Relaxed structures: Fd-3m Si(111) on C2/c BiVO4(110)

5 cells of Si(111) on 2 of BiVO4(110), with [1-21] along [1-10]; the film is strained by +3.5% and −2.3% in the plane and −0.2% along its normal. The learned potential PET-MAD placed the film on the substrate, for up to three pairs of terminations. DFT then relaxed up to 6 Å on each side of the interface, with the rest of the substrate held and the rest of the film rigid, and the same atoms of each slab alone.

The interface (16 Bi, 5 H, 64 O, 80 Si and 16 V atoms), relaxed in r2SCAN+rVV10:
181
Lattice="-2.5544 6.323 0 -7.6664 -6.323 0 0 0 57.6" pbc="T T F"
O -4.667 -2.325 6.886
O -2.111 3.998 6.886
Bi -6.342 -4.201 7.12
Bi -3.786 2.122 7.12
O -8.31 -0.037 7.299
O -3.2 -0.037 7.299
O -5.653 1.022 7.763
O -0.542 1.022 7.763
V -8.828 -1.511 7.963
V -3.718 -1.511 7.963
O -7.395 -2.547 8.257
O -4.839 3.776 8.257
O -5.26 -4.105 8.971
O -2.704 2.218 8.971
V -6.404 1.169 9.262
V -1.294 1.169 9.262
O -9.644 -1.286 9.501
O -4.534 -1.286 9.501
O -7.072 -0.229 10.029
O -1.962 -0.229 10.029
O -7.771 -4.564 10.297
O -5.215 1.76 10.297
Bi -6.339 -2.432 10.357
Bi -3.783 3.891 10.357
Bi -8.916 0.146 11.607
Bi -3.806 0.146 11.607
O -5.08 -4.097 11.722
O -2.524 2.226 11.722
O -8.228 -2.155 11.95
O -3.117 -2.155 11.95
O -5.672 -1.178 12.382
O -3.116 5.145 12.382
V -6.385 2.811 12.739
V -1.274 2.811 12.739
O -7.664 -4.643 13.03
O -5.108 1.68 13.03
O -7.663 0.281 13.627
O -2.552 0.281 13.627
V -6.386 -0.85 13.918
V -1.275 -0.85 13.918
O -4.543 -3.183 14.274
O -1.988 3.14 14.274
O -7.099 -2.207 14.706
O -4.543 4.116 14.706
O -5.109 -0.305 14.95
O -2.553 6.018 14.95
Bi -6.386 -4.543 15.081
Bi -3.83 1.78 15.081
Bi -8.941 -1.89 16.255
Bi -3.831 -1.89 16.255
O -7.663 0.195 16.387
O -2.553 0.195 16.387
O -8.229 -4.226 16.63
O -5.673 2.097 16.63
O -5.674 -3.249 17.062
O -3.118 3.074 17.062
V -6.386 0.74 17.419
V -1.276 0.74 17.419
O -5.109 -0.391 17.71
O -2.553 5.932 17.71
O -7.664 -1.79 18.307
O -2.554 -1.79 18.307
V -6.387 -2.921 18.597
V -3.831 3.402 18.597
O -7.099 1.069 18.954
O -1.989 1.069 18.954
O -7.108 -4.234 19.449
O -4.505 2.07 19.408
O -5.118 -2.348 19.624
Bi -3.901 -0.372 19.69
Bi -8.989 -0.299 19.685
O -2.56 3.954 19.682
Bi -1.286 2.4 20.949
O -7.902 -1.85 21.104
Bi -6.433 2.294 21.055
O -2.728 -1.835 21.183
O -5.75 -0.039 21.216
O -0.456 -0.197 21.28
V -6.494 -1.345 22.046
O -8.206 1.211 22.021
V -3.78 4.755 21.972
O -5.372 -2.61 22.321
O -3.024 3.17 22.291
O -3.377 0.617 22.483
O -7.841 -3.627 22.996
O -5.433 2.461 23.243
V -6.372 -4.343 23.397
O -1.556 -1.122 23.58
O -7.016 -0.874 23.588
V -3.811 1.667 23.627
Bi -9.084 -1.442 24.089
Bi -3.547 -1.964 24.197
O -6.897 -5.645 24.326
O -5.562 -3.42 24.829
O -2.395 2.019 24.825
O -4.623 0.459 24.894
Si -5.202 0.332 26.449
Si -1.958 1.656 26.393
Si -5.832 -3.525 26.488
Si -8.95 -1.055 26.717
Si -4.935 4.021 26.654
Si -1.01 -0.476 27.172
Si -7.488 0.709 27.173
Si -8.065 -3.147 27.283
Si -4.543 -1.777 27.401
Si -4.012 2.023 27.479
Si -8.08 -3.113 29.646
Si -0.958 -0.503 29.574
Si -7.55 0.73 29.579
Si -4.553 -1.777 29.729
Si -4.011 2.011 29.782
Si -7.2 -5.164 30.416
Si -6.747 -1.344 30.434
Si -6.227 2.454 30.45
Si -2.61 3.749 30.419
Si -3.124 -0.077 30.453
Si -7.218 -5.122 32.789
Si -6.706 -1.329 32.789
Si -3.129 -0.064 32.789
Si -6.195 2.465 32.789
Si -2.617 3.73 32.789
Si -5.837 -3.407 33.563
Si -8.903 -0.878 33.563
Si -5.326 0.386 33.563
Si -1.748 1.651 33.563
Si -4.814 4.18 33.563
Si -5.855 -3.436 35.917
Si -8.921 -0.907 35.917
Si -5.343 0.358 35.917
Si -1.766 1.622 35.917
Si -4.832 4.152 35.917
Si -8.052 -2.986 36.691
Si -4.474 -1.721 36.691
Si -0.897 -0.457 36.691
Si -7.54 0.808 36.691
Si -3.963 2.072 36.691
Si -8.069 -3.015 39.046
Si -4.492 -1.75 39.046
Si -0.914 -0.485 39.046
Si -7.558 0.779 39.046
Si -3.98 2.044 39.046
Si -7.2 -5.094 39.82
Si -6.689 -1.3 39.82
Si -3.111 -0.035 39.82
Si -6.177 2.494 39.82
Si -2.6 3.759 39.82
Si -7.218 -5.122 42.174
Si -6.706 -1.329 42.174
Si -3.129 -0.064 42.174
Si -6.195 2.465 42.174
Si -2.617 3.73 42.174
Si -5.837 -3.407 42.948
Si -8.903 -0.878 42.948
Si -5.326 0.386 42.948
Si -1.748 1.651 42.948
Si -4.814 4.18 42.948
Si -5.837 -3.4 45.296
Si -8.902 -0.87 45.296
Si -5.325 0.394 45.296
Si -1.748 1.659 45.296
Si -4.814 4.188 45.296
Si -8.032 -2.943 46.066
Si -4.455 -1.679 46.066
Si -0.877 -0.414 46.066
Si -7.521 0.851 46.066
Si -3.943 2.115 46.066
Si -8.028 -2.944 48.416
Si -4.451 -1.68 48.416
Si -0.874 -0.415 48.416
Si -7.517 0.849 48.416
Si -3.939 2.114 48.416
Si -7.158 -5.019 49.158
Si -6.646 -1.225 49.158
Si -3.069 0.04 49.158
Si -6.135 2.569 49.158
Si -2.557 3.833 49.158
H -7.153 -5.007 50.654
H -6.641 -1.214 50.654
H -3.064 0.051 50.654
H -6.129 2.58 50.654
H -2.552 3.845 50.654

The slab of C2/c BiVO4(110) alone (16 Bi, 64 O and 16 V atoms), relaxed in r2SCAN+rVV10:
96
Lattice="-2.5544 6.323 0 -7.6664 -6.323 0 0 0 30.72" pbc="T T F"
O -4.667 -2.325 6.579
O -2.111 3.998 6.579
Bi -6.342 -4.201 6.812
Bi -3.786 2.122 6.812
O -8.31 -0.037 6.992
O -3.2 -0.037 6.992
O -5.653 1.022 7.455
O -0.542 1.022 7.455
V -8.828 -1.511 7.655
V -3.718 -1.511 7.655
O -7.395 -2.547 7.95
O -4.839 3.776 7.95
O -5.26 -4.105 8.664
O -2.704 2.218 8.664
V -6.404 1.169 8.954
V -1.294 1.169 8.954
O -9.644 -1.286 9.193
O -4.534 -1.286 9.193
O -7.072 -0.229 9.722
O -1.962 -0.229 9.722
O -7.771 -4.564 9.989
Bi -6.339 -2.432 10.05
O -5.215 1.76 9.989
Bi -3.783 3.891 10.05
Bi -8.916 0.146 11.3
Bi -3.806 0.146 11.3
O -5.08 -4.097 11.414
O -2.524 2.226 11.414
O -8.228 -2.155 11.643
O -3.117 -2.155 11.643
O -5.672 -1.178 12.075
O -3.116 5.145 12.075
V -6.385 2.811 12.432
V -1.274 2.811 12.432
O -7.664 -4.643 12.723
O -5.108 1.68 12.723
O -7.663 0.281 13.319
O -2.552 0.281 13.319
V -6.386 -0.85 13.61
V -1.275 -0.85 13.61
O -4.543 -3.183 13.967
O -1.988 3.14 13.967
O -7.099 -2.207 14.399
O -4.543 4.116 14.399
O -5.109 -0.305 14.642
O -2.553 6.018 14.642
Bi -6.386 -4.543 14.774
Bi -3.83 1.78 14.774
Bi -8.941 -1.89 15.948
Bi -3.831 -1.89 15.948
O -7.663 0.195 16.079
O -2.553 0.195 16.079
O -8.229 -4.226 16.323
O -5.673 2.097 16.323
O -5.674 -3.249 16.755
O -3.118 3.074 16.755
V -6.386 0.74 17.112
V -1.276 0.74 17.112
O -5.109 -0.391 17.402
O -2.553 5.932 17.402
O -7.664 -1.79 17.999
O -2.554 -1.79 17.999
V -6.387 -2.921 18.29
V -3.831 3.402 18.29
O -7.099 1.069 18.647
O -1.989 1.069 18.647
O -7.065 -4.306 19.034
O -4.509 2.017 19.034
O -5.129 -2.347 19.314
O -2.573 3.976 19.314
Bi -8.956 -0.273 19.413
Bi -3.846 -0.273 19.413
O -7.542 -1.887 20.732
O -2.432 -1.887 20.732
Bi -6.432 2.312 20.665
Bi -1.321 2.312 20.665
O -5.691 0.111 20.996
O -0.58 0.111 20.996
O -8.228 1.182 21.523
O -3.118 1.182 21.523
V -6.351 -1.292 21.763
V -3.795 5.032 21.763
O -4.933 -2.335 22.059
O -2.377 3.988 22.059
O -7.933 -3.904 22.772
O -5.377 2.419 22.772
V -6.493 -4.934 23.061
V -3.938 1.389 23.061
O -7.101 -1.144 23.267
O -1.991 -1.144 23.267
O -9.556 -0.09 23.721
O -4.446 -0.09 23.721
Bi -8.963 -2.255 23.903
Bi -3.852 -2.254 23.903
O -5.54 -4.111 24.132
O -2.984 2.212 24.133

The strained slab of Fd-3m Si(111) alone (5 H and 80 Si atoms), relaxed in r2SCAN+rVV10:
85
Lattice="-2.5544 6.323 0 -7.6664 -6.323 0 0 0 38.4" pbc="T T F"
Si -5.959 -3.574 7.237
Si -9.026 -1.045 7.236
Si -5.449 0.22 7.234
Si -1.871 1.485 7.24
Si -4.937 4.013 7.235
Si -8.151 -3.115 7.828
Si -4.574 -1.851 7.827
Si -0.997 -0.587 7.829
Si -7.64 0.678 7.828
Si -4.064 1.943 7.828
Si -8.109 -3.061 10.206
Si -4.53 -1.798 10.206
Si -0.953 -0.532 10.207
Si -7.597 0.73 10.206
Si -4.021 1.996 10.207
Si -7.236 -5.134 10.967
Si -6.724 -1.342 10.967
Si -3.148 -0.076 10.967
Si -6.215 2.452 10.967
Si -2.637 3.717 10.967
Si -7.242 -5.136 13.331
Si -6.731 -1.342 13.331
Si -3.153 -0.078 13.331
Si -6.219 2.452 13.331
Si -2.642 3.716 13.331
Si -5.862 -3.421 14.104
Si -8.927 -0.892 14.104
Si -5.35 0.373 14.104
Si -1.773 1.637 14.104
Si -4.838 4.166 14.104
Si -5.879 -3.45 16.459
Si -8.945 -0.921 16.459
Si -5.367 0.344 16.459
Si -1.79 1.608 16.459
Si -4.856 4.138 16.459
Si -8.076 -3 17.233
Si -4.498 -1.735 17.233
Si -0.921 -0.47 17.233
Si -7.564 0.794 17.233
Si -3.987 2.059 17.233
Si -8.094 -3.029 19.587
Si -4.516 -1.764 19.587
Si -0.939 -0.499 19.587
Si -7.582 0.765 19.587
Si -4.005 2.03 19.587
Si -7.224 -5.107 20.361
Si -6.713 -1.314 20.361
Si -3.135 -0.049 20.361
Si -6.202 2.48 20.361
Si -2.624 3.745 20.361
Si -7.242 -5.136 22.715
Si -6.731 -1.342 22.715
Si -3.153 -0.078 22.715
Si -6.219 2.452 22.715
Si -2.642 3.716 22.715
Si -5.862 -3.421 23.489
Si -8.927 -0.892 23.489
Si -5.35 0.373 23.489
Si -1.773 1.637 23.489
Si -4.838 4.166 23.489
Si -5.861 -3.413 25.837
Si -8.927 -0.884 25.837
Si -5.349 0.38 25.837
Si -1.772 1.645 25.837
Si -4.838 4.174 25.837
Si -8.057 -2.957 26.607
Si -4.479 -1.692 26.607
Si -0.902 -0.428 26.607
Si -7.545 0.837 26.607
Si -3.968 2.102 26.607
Si -8.053 -2.958 28.957
Si -4.476 -1.694 28.957
Si -0.898 -0.429 28.957
Si -7.541 0.836 28.957
Si -3.964 2.1 28.957
Si -7.182 -5.032 29.7
Si -6.671 -1.239 29.7
Si -3.093 0.026 29.7
Si -6.159 2.555 29.7
Si -2.582 3.82 29.7
H -7.177 -5.021 31.195
H -6.665 -1.227 31.195
H -3.088 0.037 31.195
H -6.154 2.567 31.195
H -2.576 3.831 31.195
